Relaxed structures: CaI2 on WTeS

In the stack, the two sheets are strained by up to about 3% to share a cell.

The stack (Ca4I8S7Te7W7), relaxed in r2SCAN+rVV10:
33
Lattice="8.9131 0 0 -4.4565 7.719 0 0 0 24.5067" pbc="T T F"
Te 3.821 0.737 7.008
Te 0.638 1.838 7.009
Te 6.365 2.941 7.008
Te 3.184 4.042 7.009
Te 0.001 5.145 7.003
Te -3.184 6.248 7.007
Te 2.546 7.352 7.009
W 0 0.001 8.896
W 5.731 1.104 8.898
W 2.547 2.204 8.899
W -0.638 3.308 8.893
W 5.092 4.412 8.898
W 1.91 5.512 8.894
W -1.272 6.617 8.89
S -0.003 5.144 10.348
S 3.825 0.731 10.365
S 0.634 1.84 10.368
S 6.365 2.946 10.367
S 3.18 4.042 10.371
S -3.178 6.253 10.362
S 2.546 7.347 10.368
I 2.535 1.458 13.948
I 6.996 1.455 13.946
I 4.763 5.312 13.949
I 0.314 5.318 13.966
Ca 0.31 0.17 15.726
Ca 4.767 0.171 15.728
Ca -1.919 4.029 15.727
Ca 2.539 4.029 15.728
I 0.31 2.743 17.517
I 4.767 2.743 17.517
I -1.919 6.603 17.517
I 2.539 6.603 17.517
